Relaxed surfaces of TlGaO4H2 (P21/c)

Miller indices refer to the conventional cell with roughly a = 6.4 Å, b = 4.7 Å, c = 10.3 Å, beta = 90.5°. A slab's termination, or an adsorbate's site, needn't be the most stable one. Unless it was free, the lattice is the bulk crystal's, which may come from another functional.

A (001) slab (4 Ga, 8 H, 16 O and 4 Tl atoms), relaxed in r2SCAN+rVV10:
32
Lattice="4.6736 0 0 0 6.4418 0 0 0 23.4645" pbc="T T F"
O 1.702 3.835 7.101
O 1.597 1.038 7.232
H 0.631 1.057 7.415
H 0.765 3.838 7.408
Tl 2.647 5.631 7.996
Ga 2.578 2.469 8.195
O 3.823 1 8.4
O 3.93 3.859 8.556
O 1.557 2.598 9.79
O 1.445 5.421 9.864
Tl 0.362 0.813 10.227
Ga 0.239 3.969 10.257
H 2.778 5.412 10.723
H 2.859 2.565 10.832
O 3.743 5.446 11.014
O 3.796 2.546 11.17
O 0.878 3.896 12.295
O 0.93 0.996 12.45
H 1.815 3.877 12.632
H 1.895 1.029 12.742
Ga 4.435 2.473 13.207
Tl 4.312 5.629 13.237
O 3.228 1.021 13.6
O 3.117 3.844 13.675
O 0.744 2.583 14.908
O 0.851 5.441 15.064
Ga 2.096 3.973 15.27
Tl 2.027 0.811 15.469
H 4.042 5.385 16.049
H 3.908 2.604 16.057
O 3.077 5.403 16.233
O 2.972 2.607 16.364

A (001) slab (8 Ga, 16 H, 32 O and 8 Tl atoms), relaxed in r2SCAN+rVV10 with the first 40 atoms held:
64
Lattice="4.6736 0 0 0 6.4418 0 0 0 33.6455" pbc="T T F"
H 2.884 2.571 10.786
H 2.805 5.417 10.77
O 3.765 5.46 11.024
O 3.798 2.553 11.174
O 0.876 3.889 12.291
O 0.909 0.982 12.44
H 1.869 1.025 12.695
H 1.79 3.871 12.678
Ga 4.393 2.487 13.179
Tl 4.274 5.598 13.219
O 3.235 1.001 13.583
O 3.096 3.846 13.717
O 0.759 2.6 14.838
O 0.898 5.446 14.972
Tl 1.937 0.849 15.336
Ga 2.056 3.96 15.376
H 4.127 2.576 15.877
H 4.206 5.422 15.86
O 3.246 5.465 16.115
O 3.213 2.558 16.264
O 1.461 3.894 17.381
O 1.428 0.987 17.531
H 0.468 1.03 17.785
H 0.547 3.876 17.769
Ga 2.618 2.493 18.27
Tl 2.737 5.603 18.31
O 3.775 1.007 18.673
O 3.915 3.852 18.808
O 1.578 2.606 19.928
O 1.438 5.451 20.063
Tl 0.4 0.855 20.426
Ga 0.281 3.965 20.466
H 2.884 2.581 20.967
H 2.805 5.427 20.951
O 3.765 5.471 21.205
O 3.798 2.564 21.355
O 0.876 3.899 22.472
O 0.909 0.992 22.621
H 1.869 1.035 22.876
H 1.79 3.881 22.859
O 1.729 3.837 7.099
O 1.624 1.036 7.23
H 0.659 1.055 7.416
H 0.793 3.837 7.407
Tl 2.671 5.629 8.009
Ga 2.603 2.469 8.188
O 3.847 1.001 8.405
O 3.953 3.858 8.566
O 1.582 2.6 9.783
O 1.461 5.422 9.867
Tl 0.387 0.819 10.227
Ga 0.268 3.969 10.266
Ga 4.405 2.483 23.38
Tl 4.286 5.633 23.419
O 3.213 1.03 23.779
O 3.091 3.852 23.863
O 0.72 2.594 25.08
O 0.826 5.452 25.241
Ga 2.07 3.984 25.457
Tl 2.003 0.823 25.636
H 3.881 2.615 26.238
H 4.014 5.397 26.23
O 3.05 5.416 26.415
O 2.945 2.615 26.547
